Relaxed structures: Fm-3m Au(110) on F-43m NbFeSb(110)

2 cells of Au(110) on 1 of NbFeSb(110), with [001] along [1-10]; the film is strained by +1.6% and +1.6% in the plane and −2.0% along its normal. The learned potential PET-MAD placed the film on the substrate, for up to three pairs of terminations. DFT then relaxed up to 6 Å on each side of the interface, with the rest of the substrate held and the rest of the film rigid, and the same atoms of each slab alone.

The interface (16 Au, 11 Fe, 11 Nb and 11 Sb atoms), relaxed in r2SCAN+rVV10:
49
Lattice="4.1792 0 0 0 5.9102 0 0 0 46.08" pbc="T T F"
Sb 4.176 3.039 6.586
Nb 4.178 0.054 6.878
Fe 2.092 1.48 6.94
Nb 2.09 2.962 8.78
Fe 0 4.489 8.846
Sb 2.09 0.003 8.916
Sb 4.178 2.97 10.918
Nb 0.001 0.015 10.976
Fe 2.089 1.488 10.984
Sb 2.09 0 13.039
Nb 2.09 2.955 13.039
Fe 0 4.433 13.039
Nb 0 0 15.129
Fe 2.09 1.478 15.129
Sb 0 2.955 15.129
Sb 2.09 0 17.219
Nb 2.09 2.955 17.219
Fe 0 4.433 17.219
Nb 0 0 19.308
Fe 2.09 1.478 19.308
Sb 0 2.955 19.308
Sb 2.09 0 21.398
Nb 2.09 2.955 21.398
Fe 0 4.433 21.398
Fe 2.09 1.471 23.479
Sb 0 2.957 23.492
Nb 0 5.909 23.483
Nb 2.09 2.939 25.577
Fe 0 4.444 25.611
Sb 2.09 5.882 25.558
Fe 2.089 1.47 27.546
Nb 0 0.043 27.671
Sb 0 2.961 27.691
Au 2.088 0.01 29.644
Au 2.089 3.062 29.656
Au 4.177 1.528 30.986
Au 4.178 4.519 30.995
Au 2.087 0.06 32.491
Au 2.087 3.024 32.486
Au 4.176 1.534 33.867
Au 4.175 4.484 33.879
Au 2.085 0.042 35.339
Au 2.085 2.998 35.339
Au 4.174 1.52 36.706
Au 4.174 4.475 36.706
Au 2.086 0.038 38.296
Au 2.086 2.994 38.296
Au 4.177 1.515 39.483
Au 4.177 4.471 39.483

The slab of F-43m NbFeSb(110) alone (11 Fe, 11 Nb and 11 Sb atoms), relaxed in r2SCAN+rVV10:
33
Lattice="4.1792 0 0 0 5.9102 0 0 0 34.56" pbc="T T F"
Sb 4.176 3.039 6.646
Nb 4.178 0.054 6.938
Fe 2.092 1.48 6.999
Nb 2.09 2.962 8.84
Fe 0 4.489 8.906
Sb 2.09 0.003 8.976
Nb 0.001 0.015 11.036
Fe 2.089 1.488 11.044
Sb 4.178 2.97 10.977
Sb 2.09 0 13.099
Nb 2.09 2.955 13.099
Fe 0 4.433 13.099
Nb 0 0 15.189
Fe 2.09 1.478 15.189
Sb 0 2.955 15.189
Sb 2.09 0 17.278
Nb 2.09 2.955 17.278
Fe 0 4.433 17.278
Nb 0 0 19.368
Fe 2.09 1.478 19.368
Sb 0 2.955 19.368
Sb 2.09 0 21.457
Nb 2.09 2.955 21.457
Fe 0 4.433 21.457
Nb 0 0.011 23.524
Fe 2.09 1.474 23.532
Sb 0 2.965 23.572
Sb 2.09 5.874 25.575
Nb 2.09 2.905 25.711
Fe 0 4.47 25.676
Nb 0 0.022 27.588
Fe 2.09 1.461 27.566
Sb 0 3.047 27.906

The strained slab of Fm-3m Au(110) alone (16 Au atoms), relaxed in r2SCAN+rVV10:
16
Lattice="4.1792 0 0 0 5.9102 0 0 0 23.04" pbc="T T F"
Au 2.081 0.036 6.649
Au 2.081 2.991 6.649
Au 4.171 1.514 7.844
Au 4.171 4.469 7.844
Au 2.08 0.036 9.426
Au 2.08 2.991 9.426
Au 4.169 1.513 10.772
Au 4.169 4.468 10.772
Au 2.079 0.035 12.254
Au 2.079 2.99 12.254
Au 4.168 1.512 13.621
Au 4.168 4.467 13.621
Au 2.08 0.031 15.212
Au 2.08 2.986 15.212
Au 4.171 1.508 16.398
Au 4.171 4.463 16.398
